Relaxed surfaces of MoIr3 (Pm-3m)

Miller indices refer to the conventional cell with roughly a = 3.9 Å. A slab's termination, or an adsorbate's site, needn't be the most stable one. Unless it was free, the lattice is the bulk crystal's, which may come from another functional.

A (111) slab (15 Ir and 5 Mo atoms), relaxed in r2SCAN:
20
Lattice="5.4649 0 0 2.7324 4.7327 0 0 0 23.5041" pbc="T T F"
Mo 5.465 3.155 7.348
Ir 1.397 0.807 7.353
Ir 4.068 0.807 7.353
Ir 2.732 3.119 7.353
Mo 2.732 1.578 9.419
Ir 5.465 1.578 9.537
Ir 4.099 3.944 9.537
Ir 6.831 3.944 9.537
Mo 0 0 11.752
Ir 2.732 0 11.752
Ir 1.366 2.366 11.752
Ir 4.099 2.366 11.752
Ir 1.366 0.789 13.967
Ir 4.098 0.789 13.967
Ir 2.732 3.155 13.967
Mo 5.465 3.155 14.085
Mo 2.732 1.578 16.156
Ir 5.465 1.613 16.151
Ir 4.13 3.926 16.151
Ir 6.8 3.926 16.151

A (221) slab (48 Ir and 16 Mo atoms), relaxed in r2SCAN:
64
Lattice="5.4649 0 0 0 16.3946 0 0 0 24.8846" pbc="T T F"
Ir 0 15.384 7.404
Mo 2.732 15.358 7.463
Ir 1.406 4.942 8.048
Ir 4.058 4.942 8.048
Ir 1.331 13.215 8.025
Ir 4.134 13.215 8.025
Mo 2.732 2.835 8.633
Ir 0 2.711 8.686
Mo 0 10.924 8.652
Ir 2.732 10.929 8.662
Ir 1.353 0.469 9.156
Ir 4.112 0.469 9.156
Ir 1.394 8.697 9.262
Ir 4.071 8.697 9.262
Mo 2.732 6.405 9.672
Mo 0 14.559 9.798
Ir 0 6.408 9.884
Ir 2.732 14.592 9.88
Ir 1.36 4.08 10.528
Ir 4.105 4.08 10.528
Ir 1.363 12.306 10.566
Ir 4.102 12.306 10.566
Mo 0 1.796 11.14
Ir 2.732 1.787 11.14
Ir 0 10.021 11.146
Mo 2.732 9.993 11.052
Ir 1.364 7.754 11.813
Ir 4.101 7.754 11.813
Ir 1.38 15.936 11.838
Ir 4.084 15.936 11.838
Mo 0 5.537 12.351
Ir 2.732 5.474 12.411
Mo 2.732 13.59 12.533
Ir 0 13.653 12.473
Ir 1.352 3.191 13.047
Ir 4.113 3.191 13.047
Ir 1.368 11.373 13.072
Ir 4.097 11.373 13.072
Ir 0 0.945 13.744
Mo 2.732 0.937 13.744
Ir 2.732 9.106 13.739
Mo 0 9.134 13.833
Ir 1.37 6.821 14.318
Ir 4.095 6.821 14.318
Ir 1.372 15.047 14.357
Ir 4.092 15.047 14.357
Ir 0 4.535 15.004
Ir 2.732 12.719 15.001
Mo 2.732 4.568 15.086
Mo 0 12.722 15.212
Ir 1.338 10.43 15.623
Ir 4.127 10.43 15.623
Ir 1.38 2.263 15.729
Ir 4.085 2.263 15.729
Ir 2.732 0.022 16.199
Ir 0 8.198 16.223
Mo 2.732 8.203 16.232
Mo 0 16.292 16.251
Ir 1.326 14.185 16.837
Ir 4.139 14.185 16.837
Ir 1.401 5.912 16.859
Ir 4.064 5.912 16.859
Mo 0 3.769 17.421
Ir 2.732 3.743 17.48

A (110) slab (24 Ir and 8 Mo atoms), relaxed in r2SCAN:
32
Lattice="5.4649 0 0 0 7.7285 0 0 0 25.5097" pbc="T T F"
Ir 0 0 7.42
Mo 2.732 0 7.477
Ir 1.321 1.885 8.705
Ir 4.143 1.885 8.705
Ir 1.321 5.843 8.705
Ir 4.143 5.843 8.705
Mo 0 0 9.912
Mo 0 3.864 9.918
Ir 2.732 0 10.014
Ir 2.732 3.864 9.99
Ir 1.378 1.915 11.429
Ir 4.087 1.915 11.429
Ir 1.378 5.814 11.429
Ir 4.087 5.814 11.429
Mo 2.732 3.864 12.648
Ir 0 3.864 12.689
Ir 0 0 12.82
Mo 2.732 0 12.862
Ir 1.378 1.949 14.081
Ir 4.087 1.949 14.081
Ir 1.378 5.779 14.081
Ir 4.087 5.779 14.081
Ir 2.732 0 15.52
Ir 2.732 3.864 15.496
Mo 0 0 15.592
Mo 0 3.864 15.598
Ir 1.321 1.979 16.805
Ir 4.143 1.979 16.805
Ir 1.321 5.75 16.805
Ir 4.143 5.75 16.805
Mo 2.732 3.864 18.032
Ir 0 3.864 18.089
